Relaxed structures: Fm-3m Au(110) on Pnma La2TiO5(100)

4 cells of Au(110) on 1 of La2TiO5(100), with [001] along [010]; the film is strained by −2.2% and −4.7% in the plane and +5.9% along its normal. The learned potential PET-MAD placed the film on the substrate, for up to three pairs of terminations. DFT then relaxed up to 6 Å on each side of the interface, with the rest of the substrate held and the rest of the film rigid, and the same atoms of each slab alone.

The interface (32 Au, 16 La, 40 O and 8 Ti atoms), relaxed in r2SCAN+rVV10:
96
Lattice="3.9194 0 0 0 11.378 0 0 0 48" pbc="T T F"
O 1.032 2.656 7.389
O 2.152 6.862 7.391
La 1.006 8.632 8.091
La 1.021 4.947 8.242
Ti 1.013 1.663 8.806
O 1.003 11.027 9.009
O 2.96 1.522 9.391
O 2.921 8.739 9.392
O 2.931 5.195 9.636
O 0.915 7.019 9.853
O 0.998 3.172 9.953
Ti 2.892 6.992 10.227
La 2.953 10.841 10.639
La 2.953 3.267 11.242
O 2.911 7.204 11.973
O 0.986 10.202 12.102
O 2.939 1.163 12.357
O 0.98 3.755 12.673
La 0.98 8.131 13.317
La 0.98 0.696 13.758
Ti 0.98 4.234 14.392
O 2.939 8.293 14.673
O 0.98 6.08 14.759
O 2.939 4.272 14.878
O 0.98 9.961 15.149
O 2.939 0.391 15.268
O 0.98 2.604 15.354
Ti 2.939 9.923 15.635
La 2.939 6.385 16.269
La 2.939 2.442 16.71
O 2.939 9.444 17.354
O 0.98 6.853 17.67
O 2.939 4.526 17.855
O 0.98 1.934 18.171
La 0.98 8.936 18.815
La 0.98 4.993 19.256
Ti 0.98 1.455 19.89
O 2.939 8.774 20.171
O 0.98 10.988 20.257
O 2.939 1.417 20.376
O 0.98 7.106 20.646
O 2.939 5.298 20.765
O 0.98 3.085 20.852
Ti 2.939 7.144 21.133
La 2.939 10.682 21.767
La 2.939 3.247 22.208
O 2.939 7.623 22.852
O 0.981 10.213 23.132
O 2.942 1.153 23.384
O 0.985 3.829 23.718
La 0.982 8.12 24.272
La 0.983 0.615 24.774
Ti 0.989 4.285 25.447
O 0.987 6.152 25.672
O 2.944 8.195 25.655
O 2.95 4.264 25.849
O 0.984 9.896 26.087
O 0.993 2.515 26.291
O 2.946 0.363 26.389
Ti 2.925 9.799 26.655
La 2.945 6.341 27.232
La 2.957 2.453 27.52
O 0.99 4.837 27.836
O 2.913 9.021 28.22
Au 1.036 9.679 29.712
Au 1.036 1.106 29.842
Au 1.039 3.978 29.861
Au 1.04 6.874 30.031
Au 2.998 2.546 31.313
Au 3.006 11.037 31.25
Au 3 5.415 31.391
Au 3.004 8.276 31.388
Au 1.047 1.104 32.872
Au 1.044 3.946 32.868
Au 1.046 9.675 32.901
Au 1.046 6.822 32.986
Au 3.008 2.533 34.424
Au 3.007 5.37 34.448
Au 3.007 11.091 34.422
Au 3.007 8.25 34.456
Au 1.048 1.125 35.989
Au 1.048 3.969 35.989
Au 1.048 6.814 35.989
Au 1.048 9.658 35.989
Au 3.007 2.549 37.526
Au 3.007 5.394 37.526
Au 3.007 8.238 37.526
Au 3.007 11.082 37.526
Au 1.049 1.124 39.137
Au 1.049 3.969 39.137
Au 1.049 6.813 39.137
Au 1.049 9.657 39.137
Au 3.011 2.546 40.567
Au 3.011 5.39 40.567
Au 3.011 8.235 40.567
Au 3.011 11.079 40.567

The slab of Pnma La2TiO5(100) alone (16 La, 40 O and 8 Ti atoms), relaxed in r2SCAN+rVV10:
64
Lattice="3.9194 0 0 0 11.378 0 0 0 34.56" pbc="T T F"
O 1.032 2.656 6.912
O 2.152 6.862 6.913
La 1.006 8.632 7.614
La 1.021 4.947 7.765
Ti 1.013 1.663 8.328
O 1.003 11.027 8.531
O 2.96 1.522 8.914
O 2.921 8.739 8.915
O 2.931 5.195 9.159
O 0.915 7.019 9.376
O 0.998 3.172 9.476
Ti 2.892 6.992 9.75
La 2.953 10.841 10.162
La 2.953 3.267 10.765
O 2.911 7.204 11.496
O 0.986 10.202 11.625
O 2.939 1.163 11.879
O 0.98 3.755 12.196
La 0.98 8.131 12.84
La 0.98 0.696 13.281
Ti 0.98 4.234 13.915
O 2.939 8.293 14.196
O 0.98 6.08 14.282
O 2.939 4.272 14.401
O 0.98 9.961 14.671
O 2.939 0.391 14.79
O 0.98 2.604 14.877
Ti 2.939 9.923 15.158
La 2.939 6.385 15.791
La 2.939 2.442 16.233
O 2.939 9.444 16.877
O 0.98 6.853 17.193
O 2.939 4.526 17.377
O 0.98 1.934 17.694
La 0.98 8.936 18.338
La 0.98 4.993 18.779
Ti 0.98 1.455 19.412
O 2.939 8.774 19.694
O 0.98 10.988 19.78
O 2.939 1.417 19.899
O 0.98 7.106 20.169
O 2.939 5.298 20.288
O 0.98 3.085 20.375
Ti 2.939 7.144 20.656
La 2.939 10.682 21.289
La 2.939 3.247 21.73
O 2.939 7.623 22.375
O 0.983 10.191 22.659
O 2.948 1.16 22.954
O 0.948 4.146 23.085
La 0.992 8.102 23.77
La 0.996 0.518 24.382
Ti 0.942 4.371 24.833
O 2.957 8.196 25.099
O 2.879 4.364 25.187
O 0.981 6.201 25.369
O 0.973 2.594 25.586
O 1.002 9.833 25.663
O 2.966 0.341 26.053
Ti 2.979 9.695 26.239
La 2.991 6.403 26.749
La 2.97 2.72 26.912
O 0.458 4.469 27.489
O 2.993 8.692 27.653

The strained slab of Fm-3m Au(110) alone (32 Au atoms), relaxed in r2SCAN+rVV10:
32
Lattice="3.9194 0 0 0 11.378 0 0 0 24" pbc="T T F"
Au 1.081 1.127 6.64
Au 1.081 3.971 6.64
Au 1.081 6.816 6.64
Au 1.081 9.66 6.64
Au 3.04 2.549 8.071
Au 3.04 5.393 8.071
Au 3.04 8.238 8.071
Au 3.04 11.082 8.071
Au 1.079 1.127 9.681
Au 1.079 3.971 9.681
Au 1.079 6.816 9.681
Au 1.079 9.66 9.681
Au 3.039 2.549 11.219
Au 3.039 5.393 11.219
Au 3.039 8.238 11.219
Au 3.039 11.082 11.219
Au 1.079 1.126 12.782
Au 1.079 3.971 12.782
Au 1.079 6.815 12.782
Au 1.079 9.66 12.782
Au 3.038 2.55 14.318
Au 3.038 5.395 14.318
Au 3.038 8.239 14.318
Au 3.038 11.084 14.318
Au 1.08 1.125 15.93
Au 1.08 3.97 15.93
Au 1.08 6.814 15.93
Au 1.08 9.659 15.93
Au 3.041 2.547 17.36
Au 3.041 5.392 17.36
Au 3.041 8.236 17.36
Au 3.041 11.081 17.36
